Relaxed surfaces of Sr4Se8Ag7 (P3m1)

Miller indices refer to the conventional cell with roughly a = 8.9 Å, c = 7.2 Å. A slab's termination, or an adsorbate's site, needn't be the most stable one. Unless it was free, the lattice is the bulk crystal's, which may come from another functional.

A (02-21) slab (21 Ag, 24 Se and 12 Sr atoms), relaxed in r2SCAN with the first 19 atoms held:
57
Lattice="8.8788 0 0 -4.4394 16.2745 0 0 0 24.2192" pbc="T T F"
Ag 0 11.122 11.127
Ag 4.439 11.225 11.088
Ag 2.148 3.029 11.198
Ag 6.731 3.029 11.198
Se 0 1.584 11.83
Se 4.439 1.563 11.819
Se -2.22 9.7 11.819
Se 2.22 9.7 11.819
Sr 0 7.508 12.143
Sr 4.439 7.533 12.111
Sr -2.254 15.673 12.09
Sr 2.254 15.673 12.09
Se 2.231 5.412 12.421
Se 6.647 5.412 12.421
Se 0 13.537 12.422
Se 4.439 13.54 12.439
Ag 4.439 3.996 13.076
Ag -2.255 12.104 13.131
Ag 2.255 12.104 13.131
Se 2.214 3.256 8.394
Se 6.665 3.256 8.394
Se 4.439 11.362 8.363
Se 0 11.498 8.435
Ag 0 4.605 8.593
Ag 4.439 4.608 8.573
Sr 0 1.131 8.833
Sr 4.439 1.178 8.78
Sr -2.205 9.36 8.8
Sr 2.205 9.36 8.8
Ag -2.381 12.825 8.762
Ag 2.381 12.825 8.762
Se 4.439 7.233 8.939
Se 0 7.23 8.961
Se -2.195 15.385 8.995
Se 2.195 15.385 8.995
Ag 0 14.033 9.702
Ag 2.226 5.9 9.803
Ag 6.653 5.9 9.803
Ag 4.439 1.072 14.475
Ag 0 1.188 14.459
Ag -2.015 9.376 14.629
Ag 2.015 9.376 14.629
Se 0 7.845 15.221
Se 4.439 7.858 15.211
Se -2.211 15.999 15.247
Se 2.211 15.999 15.247
Sr 2.167 5.742 15.429
Sr 6.711 5.742 15.429
Sr 0 13.795 15.44
Sr 4.439 13.871 15.46
Ag 4.439 10.434 15.597
Ag 2.208 2.323 15.773
Ag 6.67 2.323 15.773
Se 4.439 3.675 15.842
Se -2.231 11.785 15.827
Se 2.231 11.785 15.827
Se 0 3.627 16.111

A (02-21) slab (21 Ag, 24 Se and 12 Sr atoms), relaxed in r2SCAN with the first 31 atoms held:
57
Lattice="8.8788 0 0 -4.4394 16.2745 0 0 0 24.2192" pbc="T T F"
Se 2.214 3.256 7.144
Se 6.665 3.256 7.144
Se 4.439 11.362 7.113
Se 0 11.498 7.185
Ag 0 4.605 7.343
Ag 4.439 4.608 7.323
Sr 4.439 1.178 7.53
Ag -2.381 12.825 7.512
Ag 2.381 12.825 7.512
Sr 0 1.131 7.583
Sr -2.205 9.36 7.55
Sr 2.205 9.36 7.55
Se 0 7.23 7.711
Se 4.439 7.233 7.689
Se -2.195 15.385 7.745
Se 2.195 15.385 7.745
Ag 0 14.033 8.452
Ag 2.226 5.9 8.553
Ag 6.653 5.9 8.553
Ag 4.439 11.225 9.838
Ag 2.148 3.029 9.948
Ag 6.731 3.029 9.948
Ag 0 11.122 9.877
Se 0 1.584 10.58
Se 4.439 1.563 10.569
Se -2.22 9.7 10.569
Se 2.22 9.7 10.569
Sr -2.254 15.673 10.84
Sr 2.254 15.673 10.84
Sr 0 7.508 10.893
Sr 4.439 7.533 10.861
Se 2.247 5.402 11.184
Se 6.632 5.402 11.184
Se 0 13.522 11.19
Se 4.439 13.526 11.219
Ag 4.439 3.936 11.974
Ag -2.263 12.071 11.991
Ag 2.263 12.071 11.991
Ag 4.439 1.067 13.226
Ag 0 1.217 13.211
Ag -2.02 9.393 13.396
Ag 2.02 9.393 13.396
Se 0 7.858 13.971
Se 4.439 7.874 13.961
Se -2.213 16.01 13.997
Se 2.213 16.01 13.997
Sr 2.167 5.755 14.188
Sr 6.712 5.755 14.188
Sr 0 13.804 14.205
Sr 4.439 13.883 14.236
Ag 4.439 10.447 14.384
Ag 2.218 2.334 14.526
Ag 6.66 2.334 14.526
Se 4.439 3.692 14.686
Se -2.228 11.79 14.655
Se 2.228 11.79 14.655
Se 0 3.634 14.857

A (02-21) slab with CO2H added as an adsorbate (21 Ag, 1 C, 1 H, 2 O, 24 Se and 12 Sr atoms), relaxed in r2SCAN with the first 30 atoms held:
61
Lattice="8.8788 0 0 -4.4394 16.2745 0 0 0 24.2192" pbc="T T F"
Se 0 3.627 6.859
Se 4.439 3.675 7.127
Se -2.231 11.785 7.142
Se 2.231 11.785 7.142
Ag 2.208 2.323 7.196
Ag 6.67 2.323 7.196
Ag 4.439 10.434 7.372
Sr 2.167 5.742 7.54
Sr 6.711 5.742 7.54
Sr 0 13.795 7.529
Sr 4.439 13.871 7.51
Se 0 7.845 7.748
Se -2.211 15.999 7.722
Se 2.211 15.999 7.722
Se 4.439 7.858 7.758
Ag -2.015 9.376 8.341
Ag 2.015 9.376 8.341
Ag 4.439 1.072 8.494
Ag 0 1.188 8.51
Ag -2.255 12.104 9.838
Ag 2.255 12.104 9.838
Ag 4.439 3.996 9.893
Se 2.231 5.412 10.548
Se 6.647 5.412 10.548
Se 0 13.537 10.548
Se 4.439 13.54 10.531
Sr 0 7.508 10.827
Sr 4.439 7.533 10.858
Sr -2.254 15.673 10.879
Sr 2.254 15.673 10.879
Se 0.005 1.589 11.151
Se 4.437 1.568 11.167
Se -2.268 9.65 11.223
Se 2.224 9.651 11.214
Ag -0.023 10.962 11.17
Ag 2.142 3.076 11.929
Ag 6.745 3.084 11.945
Ag 4.389 11.111 11.941
Ag 2.215 5.869 13.168
Ag 6.648 5.897 13.161
Ag -0.002 14.063 13.199
Ag 5.103 13.515 13.258
Se -0.01 7.226 14.006
Se 4.424 7.211 14.036
Se 2.181 15.466 13.983
Se -2.155 15.328 14.062
Sr 0.03 1.143 14.151
Sr 4.416 1.213 14.178
Sr 2.22 9.29 14.245
Sr -2.248 9.305 14.34
Se -0.001 11.575 14.276
Ag 2.514 12.987 14.287
Ag -0.019 4.609 14.411
Ag 4.452 4.603 14.432
Se 6.665 3.24 14.68
Se 2.208 3.272 14.678
Se 4.391 11.329 14.659
H -1.298 13.526 15.727
C -1.073 11.636 15.902
O -1.423 10.591 16.424
O -1.432 12.805 16.381

A (02-21) slab with CO2H added as an adsorbate (21 Ag, 1 C, 1 H, 2 O, 24 Se and 12 Sr atoms), relaxed in r2SCAN with the first 31 atoms held:
61
Lattice="8.8788 0 0 -4.4394 16.2745 0 0 0 24.2192" pbc="T T F"
Se 2.214 3.256 7.144
Se 6.665 3.256 7.144
Se 4.439 11.362 7.113
Se 0 11.498 7.185
Ag 0 4.605 7.343
Ag 4.439 4.608 7.323
Sr 4.439 1.178 7.53
Ag -2.381 12.825 7.512
Ag 2.381 12.825 7.512
Sr 0 1.131 7.583
Sr -2.205 9.36 7.55
Sr 2.205 9.36 7.55
Se 0 7.23 7.711
Se 4.439 7.233 7.689
Se -2.195 15.385 7.745
Se 2.195 15.385 7.745
Ag 0 14.033 8.452
Ag 2.226 5.9 8.553
Ag 6.653 5.9 8.553
Ag 4.439 11.225 9.838
Ag 2.148 3.029 9.948
Ag 6.731 3.029 9.948
Ag 0 11.122 9.877
Se 0 1.584 10.58
Se 4.439 1.563 10.569
Se -2.22 9.7 10.569
Se 2.22 9.7 10.569
Sr -2.254 15.673 10.84
Sr 2.254 15.673 10.84
Sr 0 7.508 10.893
Sr 4.439 7.533 10.861
Se 2.271 5.42 11.201
Se 6.614 5.429 11.217
Se 0.002 13.511 11.211
Se 4.49 13.538 11.236
Ag 2.32 12.161 11.919
Ag 4.443 3.927 11.996
Ag -2.25 11.968 12.05
Ag 4.464 1.079 13.214
Ag 0.041 1.242 13.21
Ag 1.559 9.753 13.231
Ag 4.584 10.622 13.732
Ag -1.299 9.846 13.885
Se 0.053 7.735 13.965
Se -2.166 15.997 13.98
Se 2.23 15.996 13.976
Sr 6.79 5.612 14.225
Se 4.518 8.013 14.18
Sr 0.063 13.806 14.219
Sr 2.157 5.575 14.259
Sr 4.461 13.973 14.255
Ag 2.256 2.261 14.625
Ag 6.687 2.262 14.591
Se 4.486 3.633 14.704
Se 2.351 11.793 14.683
Se -2.246 11.968 14.815
Se 0.02 3.534 14.995
C 3.414 7.919 15.797
H 3.22 9.834 15.868
O 3.072 6.833 16.228
O 3.097 9.025 16.418

A (02-21) slab with CO2H added as an adsorbate (21 Ag, 1 C, 1 H, 2 O, 24 Se and 12 Sr atoms), relaxed in r2SCAN with the first 30 atoms held:
61
Lattice="8.8788 0 0 -4.4394 16.2745 0 0 0 24.2192" pbc="T T F"
Se 0 3.627 6.859
Se 4.439 3.675 7.127
Se -2.231 11.785 7.142
Se 2.231 11.785 7.142
Ag 2.208 2.323 7.196
Ag 6.67 2.323 7.196
Ag 4.439 10.434 7.372
Sr 2.167 5.742 7.54
Sr 6.711 5.742 7.54
Sr 0 13.795 7.529
Sr 4.439 13.871 7.51
Se 0 7.845 7.748
Se -2.211 15.999 7.722
Se 2.211 15.999 7.722
Se 4.439 7.858 7.758
Ag -2.015 9.376 8.341
Ag 2.015 9.376 8.341
Ag 4.439 1.072 8.494
Ag 0 1.188 8.51
Ag -2.255 12.104 9.838
Ag 2.255 12.104 9.838
Ag 4.439 3.996 9.893
Se 2.231 5.412 10.548
Se 6.647 5.412 10.548
Se 0 13.537 10.548
Se 4.439 13.54 10.531
Sr 0 7.508 10.827
Sr 4.439 7.533 10.858
Sr -2.254 15.673 10.879
Sr 2.254 15.673 10.879
Se 4.464 1.546 11.194
Se -0.02 1.562 11.188
Se -2.205 9.719 11.185
Se 2.263 9.669 11.166
Ag 2.149 3.072 11.923
Ag 0.1 11.058 11.874
Ag 6.734 3.092 11.965
Ag 4.463 11.261 12.007
Ag 6.673 5.923 13.143
Ag 2.262 5.881 13.169
Ag -0.645 13.445 13.198
Ag 2.329 12.518 13.565
Se -0.002 7.206 13.999
Se 4.489 7.215 14.031
Ag -3.452 13.327 13.977
Se -2.152 15.451 13.964
Se 2.294 15.111 14.14
Sr 0.071 1.215 14.195
Sr 2.221 9.225 14.219
Sr -2.167 9.411 14.193
Sr 4.452 1.257 14.261
Ag 0.009 4.611 14.377
Ag 4.499 4.62 14.435
Se 6.707 3.24 14.696
Se 2.245 3.292 14.678
Se 0.122 11.394 14.664
Se 4.373 11.225 14.767
H 1.005 13.266 15.827
C 1.233 15.184 15.791
O 0.914 16.268 16.244
O 0.928 14.072 16.399

A (02-21) slab with CO2H added as an adsorbate (21 Ag, 1 C, 1 H, 2 O, 24 Se and 12 Sr atoms), relaxed in r2SCAN with the first 31 atoms held:
61
Lattice="8.8788 0 0 -4.4394 16.2745 0 0 0 24.2192" pbc="T T F"
Se 2.214 3.256 7.144
Se 6.665 3.256 7.144
Se 4.439 11.362 7.113
Se 0 11.498 7.185
Ag 0 4.605 7.343
Ag 4.439 4.608 7.323
Sr 4.439 1.178 7.53
Ag -2.381 12.825 7.512
Ag 2.381 12.825 7.512
Sr 0 1.131 7.583
Sr -2.205 9.36 7.55
Sr 2.205 9.36 7.55
Se 0 7.23 7.711
Se 4.439 7.233 7.689
Se -2.195 15.385 7.745
Se 2.195 15.385 7.745
Ag 0 14.033 8.452
Ag 2.226 5.9 8.553
Ag 6.653 5.9 8.553
Ag 4.439 11.225 9.838
Ag 2.148 3.029 9.948
Ag 6.731 3.029 9.948
Ag 0 11.122 9.877
Se 0 1.584 10.58
Se 4.439 1.563 10.569
Se -2.22 9.7 10.569
Se 2.22 9.7 10.569
Sr -2.254 15.673 10.84
Sr 2.254 15.673 10.84
Sr 0 7.508 10.893
Sr 4.439 7.533 10.861
Se 2.184 5.428 11.22
Se 6.647 5.387 11.228
Se -0.02 13.536 11.21
Se 4.453 13.553 11.259
Ag 4.338 3.986 11.939
Ag -2.265 12.09 12.012
Ag 2.258 12.079 12.004
Ag -0.027 3.77 12.133
Ag 5.043 1.585 13.242
Ag -2.023 9.417 13.37
Ag 1.939 9.416 13.355
Ag 2.113 2.535 13.744
Se 4.457 7.877 13.927
Se -0.049 7.855 13.963
Se 2.129 15.86 13.957
Ag 7.813 1.738 14.126
Sr 6.627 5.749 14.246
Se -2.258 16.205 14.18
Sr 2.209 5.903 14.28
Ag 4.405 10.415 14.349
Sr -0.008 13.668 14.296
Sr 4.375 13.831 14.291
Se 4.34 3.706 14.682
Se 2.219 11.732 14.69
Se -2.289 11.755 14.674
Se 0.049 3.851 14.826
C -1.176 16.089 15.808
H 3.509 1.725 15.867
O -0.876 14.996 16.252
O 3.611 0.916 16.422

A (02-21) slab with CO2H added as an adsorbate (21 Ag, 1 C, 1 H, 2 O, 24 Se and 12 Sr atoms), relaxed in r2SCAN with the first 30 atoms held:
61
Lattice="8.8788 0 0 -4.4394 16.2745 0 0 0 24.2192" pbc="T T F"
Se 0 3.627 6.859
Se 4.439 3.675 7.127
Se -2.231 11.785 7.142
Se 2.231 11.785 7.142
Ag 2.208 2.323 7.196
Ag 6.67 2.323 7.196
Ag 4.439 10.434 7.372
Sr 2.167 5.742 7.54
Sr 6.711 5.742 7.54
Sr 0 13.795 7.529
Sr 4.439 13.871 7.51
Se 0 7.845 7.748
Se -2.211 15.999 7.722
Se 2.211 15.999 7.722
Se 4.439 7.858 7.758
Ag -2.015 9.376 8.341
Ag 2.015 9.376 8.341
Ag 4.439 1.072 8.494
Ag 0 1.188 8.51
Ag -2.255 12.104 9.838
Ag 2.255 12.104 9.838
Ag 4.439 3.996 9.893
Se 2.231 5.412 10.548
Se 6.647 5.412 10.548
Se 0 13.537 10.548
Se 4.439 13.54 10.531
Sr 0 7.508 10.827
Sr 4.439 7.533 10.858
Sr -2.254 15.673 10.879
Sr 2.254 15.673 10.879
Se 0 1.609 11.142
Se 4.439 1.578 11.173
Se -2.235 9.716 11.185
Se 2.235 9.716 11.185
Ag 2.143 3.08 11.928
Ag 6.736 3.08 11.928
Ag 0 11.033 11.876
Ag 4.439 11.257 12.025
Ag 2.251 5.905 13.17
Ag 6.628 5.905 13.17
Ag 0 14.048 13.258
Se 0 7.149 13.879
Se 4.439 7.204 14.018
Se -2.198 15.383 13.962
Se 2.198 15.383 13.962
Sr 0 1.117 14.149
Sr 4.439 1.165 14.213
Ag -2.416 12.817 14.156
Ag 2.416 12.817 14.156
Ag 0 4.566 14.335
Ag 4.439 4.594 14.422
Se 0 11.627 14.446
Sr -2.144 9.289 14.548
Sr 2.144 9.289 14.548
Se 2.216 3.236 14.658
Se 6.663 3.236 14.658
Se 4.439 11.374 14.677
O -1.12 9.103 16.678
O 1.12 9.103 16.678
C 0 9.037 17.239
H 0 8.907 18.336

A (02-21) slab with CO2H added as an adsorbate (21 Ag, 1 C, 1 H, 2 O, 24 Se and 12 Sr atoms), relaxed in r2SCAN with the first 31 atoms held:
61
Lattice="8.8788 0 0 -4.4394 16.2745 0 0 0 24.2192" pbc="T T F"
Se 2.214 3.256 7.144
Se 6.665 3.256 7.144
Se 4.439 11.362 7.113
Se 0 11.498 7.185
Ag 0 4.605 7.343
Ag 4.439 4.608 7.323
Sr 4.439 1.178 7.53
Ag -2.381 12.825 7.512
Ag 2.381 12.825 7.512
Sr 0 1.131 7.583
Sr -2.205 9.36 7.55
Sr 2.205 9.36 7.55
Se 0 7.23 7.711
Se 4.439 7.233 7.689
Se -2.195 15.385 7.745
Se 2.195 15.385 7.745
Ag 0 14.033 8.452
Ag 2.226 5.9 8.553
Ag 6.653 5.9 8.553
Ag 4.439 11.225 9.838
Ag 2.148 3.029 9.948
Ag 6.731 3.029 9.948
Ag 0 11.122 9.877
Se 0 1.584 10.58
Se 4.439 1.563 10.569
Se -2.22 9.7 10.569
Se 2.22 9.7 10.569
Sr -2.254 15.673 10.84
Sr 2.254 15.673 10.84
Sr 0 7.508 10.893
Sr 4.439 7.533 10.861
Se 2.25 5.402 11.188
Se 6.628 5.401 11.186
Se 0.012 13.518 11.232
Se 4.437 13.493 11.302
Ag 4.438 3.924 11.985
Ag -2.221 12.169 11.961
Ag 2.239 12.152 12.063
Ag 4.469 1.042 13.232
Ag -0.009 1.212 13.219
Ag -2.089 9.258 13.341
Ag 1.977 9.415 13.36
Se -2.221 16.08 13.872
Se -0.002 7.844 13.966
Se 4.43 7.855 13.951
Se 2.237 16.024 13.978
Sr 6.712 5.74 14.196
Sr 2.169 5.751 14.196
Ag 4.416 10.443 14.354
Ag 2.232 2.349 14.501
Ag 6.657 2.328 14.539
Se -2.178 11.61 14.512
Sr -0.052 13.876 14.574
Sr 4.518 13.915 14.582
Se 4.445 3.701 14.697
Se 2.222 11.739 14.672
Se 0.002 3.635 14.843
O -3.308 14.167 16.701
O -1.068 14.176 16.69
C -2.186 14.269 17.252
H -2.181 14.461 18.339

A (02-21) slab (21 Ag, 24 Se and 12 Sr atoms), relaxed in r2SCAN with the first 30 atoms held:
57
Lattice="8.8788 0 0 -4.4394 16.2745 0 0 0 24.2192" pbc="T T F"
Se 0 3.627 6.859
Se 4.439 3.675 7.127
Se -2.231 11.785 7.142
Se 2.231 11.785 7.142
Ag 2.208 2.323 7.196
Ag 6.67 2.323 7.196
Ag 4.439 10.434 7.372
Sr 2.167 5.742 7.54
Sr 6.711 5.742 7.54
Sr 0 13.795 7.529
Sr 4.439 13.871 7.51
Se 0 7.845 7.748
Se -2.211 15.999 7.722
Se 2.211 15.999 7.722
Se 4.439 7.858 7.758
Ag -2.015 9.376 8.341
Ag 2.015 9.376 8.341
Ag 4.439 1.072 8.494
Ag 0 1.188 8.51
Ag -2.255 12.104 9.838
Ag 2.255 12.104 9.838
Ag 4.439 3.996 9.893
Se 2.231 5.412 10.548
Se 6.647 5.412 10.548
Se 0 13.537 10.548
Se 4.439 13.54 10.531
Sr 0 7.508 10.827
Sr 4.439 7.533 10.858
Sr -2.254 15.673 10.879
Sr 2.254 15.673 10.879
Se 0 1.609 11.141
Se 4.439 1.576 11.173
Se -2.23 9.707 11.168
Se 2.23 9.707 11.168
Ag 2.145 3.074 11.931
Ag 6.733 3.074 11.931
Ag 0 11.14 11.912
Ag 4.439 11.335 12.059
Ag 2.227 5.89 13.168
Ag 6.652 5.89 13.168
Ag 0 13.993 13.272
Se 0 7.207 14.01
Se 4.439 7.21 14.032
Se -2.196 15.358 13.968
Se 2.196 15.358 13.968
Sr 0 1.102 14.141
Sr 4.439 1.146 14.204
Sr -2.206 9.339 14.184
Sr 2.206 9.339 14.184
Ag -2.392 12.797 14.224
Ag 2.392 12.797 14.224
Ag 0 4.578 14.37
Ag 4.439 4.581 14.393
Se 0 11.476 14.585
Se 2.214 3.233 14.664
Se 6.665 3.233 14.664
Se 4.439 11.336 14.73

A (02-21) slab (21 Ag, 24 Se and 12 Sr atoms), relaxed in r2SCAN with the first 30 atoms held:
57
Lattice="8.8788 0 0 -4.4394 16.2745 0 0 0 24.2192" pbc="T T F"
Se 0 3.627 6.859
Se 4.439 3.675 7.127
Se -2.231 11.785 7.142
Se 2.231 11.785 7.142
Ag 2.208 2.323 7.196
Ag 6.67 2.323 7.196
Ag 4.439 10.434 7.372
Sr 2.167 5.742 7.54
Sr 6.711 5.742 7.54
Sr 0 13.795 7.529
Sr 4.439 13.871 7.51
Se 0 7.845 7.748
Se -2.211 15.999 7.722
Se 2.211 15.999 7.722
Se 4.439 7.858 7.758
Ag -2.015 9.376 8.341
Ag 2.015 9.376 8.341
Ag 4.439 1.072 8.494
Ag 0 1.188 8.51
Ag -2.255 12.104 9.838
Ag 2.255 12.104 9.838
Ag 4.439 3.996 9.893
Se 2.231 5.412 10.548
Se 6.647 5.412 10.548
Se 0 13.537 10.548
Se 4.439 13.54 10.531
Sr 0 7.508 10.827
Sr 4.439 7.533 10.858
Sr -2.254 15.673 10.879
Sr 2.254 15.673 10.879
Se -0.004 1.6 11.146
Se -2.209 9.704 11.148
Se 2.207 9.692 11.145
Se 4.442 1.569 11.171
Ag 2.135 3.083 11.927
Ag 6.741 3.09 11.944
Ag 4.421 11.14 11.942
Ag 0.02 11.158 11.967
Ag 2.224 5.897 13.176
Ag 6.641 5.923 13.162
Ag -0.216 13.794 13.362
Ag 4.622 13.805 13.367
Se -0.016 7.209 14.005
Se 4.444 7.219 14.039
Se -2.23 15.331 13.962
Se 2.208 15.311 13.956
Sr 0.004 1.114 14.152
Sr 4.412 1.117 14.176
Sr 2.207 9.342 14.191
Sr -2.221 9.42 14.168
Ag -0.024 4.57 14.333
Ag 4.445 4.588 14.404
Ag 2.206 12.753 14.403
Se 0 11.407 14.641
Se 4.421 11.406 14.607
Se 2.213 3.242 14.657
Se 6.646 3.208 14.669
